Relaxed structures: Fm-3m PbS(111) on P63mc CdSe(10-10)

2 cells of PbS(111) on 1 of CdSe(10-10), with [10-1] along [1-210]; the film is strained by +3.0% and −3.2% in the plane and +0.4% along its normal. The learned potential PET-MAD placed the film on the substrate, for up to three pairs of terminations. DFT then relaxed up to 6 Å on each side of the interface, with the rest of the substrate held and the rest of the film rigid, and the same atoms of each slab alone.

The interface (12 Cd, 14 Pb, 14 S and 12 Se atoms), relaxed in r2SCAN+rVV10:
52
Lattice="4.3285 0 0 0 7.0487 0 0 0 60.48" pbc="T T F"
Se 2.163 4.154 7.546
Cd 2.167 6.536 8.383
Cd 0 3.524 8.895
Se 0.001 0.805 9.014
Se 4.328 4.354 11.449
Cd 0.001 7.003 11.534
Se 2.164 0.87 12.726
Cd 2.164 3.523 12.726
Se 2.164 4.394 15.225
Cd 2.164 7.047 15.225
Se 0 0.87 16.475
Cd 0 3.523 16.475
Se 0 4.394 18.974
Cd 0 7.047 18.974
Se 2.164 0.87 20.223
Cd 2.164 3.523 20.223
Se 2.164 4.394 22.723
Cd 2.164 7.047 22.723
Se 0 0.957 23.847
Cd 0 3.615 24.057
Cd 0.002 0.061 26.265
Se 0.002 4.385 26.603
Se 2.166 0.815 27.66
Cd 2.166 3.435 28.001
Pb 0.001 6.192 29.411
S 2.166 4.521 30.374
S 0.001 1.16 31.15
Pb 0.001 3.575 32.45
Pb 2.165 0.07 32.634
S 2.165 2.424 34.142
S 0.001 5.923 34.446
Pb 0.001 1.303 36.02
Pb 2.165 4.828 36.02
S 2.165 0.129 37.742
S 0.001 3.653 37.742
Pb 2.165 2.478 39.463
Pb 0.001 6.002 39.463
S 0.001 1.303 41.185
S 2.165 4.828 41.185
Pb 2.165 0.129 42.907
Pb 0.001 3.653 42.907
S 2.165 2.478 44.629
S 0.001 6.002 44.629
Pb 0.001 1.303 46.351
Pb 2.165 4.828 46.351
S 0.003 3.797 48.04
S 2.167 0.141 48.121
Pb 2.165 2.552 49.842
Pb 0.003 6.113 49.778
S 0.004 1.574 51.459
S 2.166 4.872 51.64
Pb 0.002 3.713 52.944

The strained slab of Fm-3m PbS(111) alone (14 Pb and 14 S atoms), relaxed in r2SCAN+rVV10:
28
Lattice="4.3285 0 0 0 7.0487 0 0 0 38.4" pbc="T T F"
Pb 0.002 5.95 7.491
S 2.165 4.764 8.76
S 0.001 1.071 8.946
Pb 2.165 0.076 10.547
Pb 0.001 3.557 10.638
S 2.164 2.461 12.269
S 0 5.88 12.356
Pb 4.328 1.312 14.034
Pb 2.164 4.837 14.034
S 2.164 0.138 15.756
S 4.328 3.662 15.756
Pb 2.164 2.487 17.478
Pb 4.328 6.011 17.478
S 4.328 1.312 19.2
S 2.164 4.837 19.2
Pb 2.164 0.138 20.922
Pb 4.328 3.662 20.922
S 2.164 2.487 22.644
S 4.328 6.011 22.644
Pb 4.328 1.312 24.366
Pb 2.164 4.837 24.366
S 2.166 0.15 26.136
S 0.002 3.806 26.054
Pb 0.002 6.122 27.792
Pb 2.164 2.562 27.857
S 0.003 1.583 29.473
S 2.165 4.881 29.654
Pb 0.001 3.722 30.958
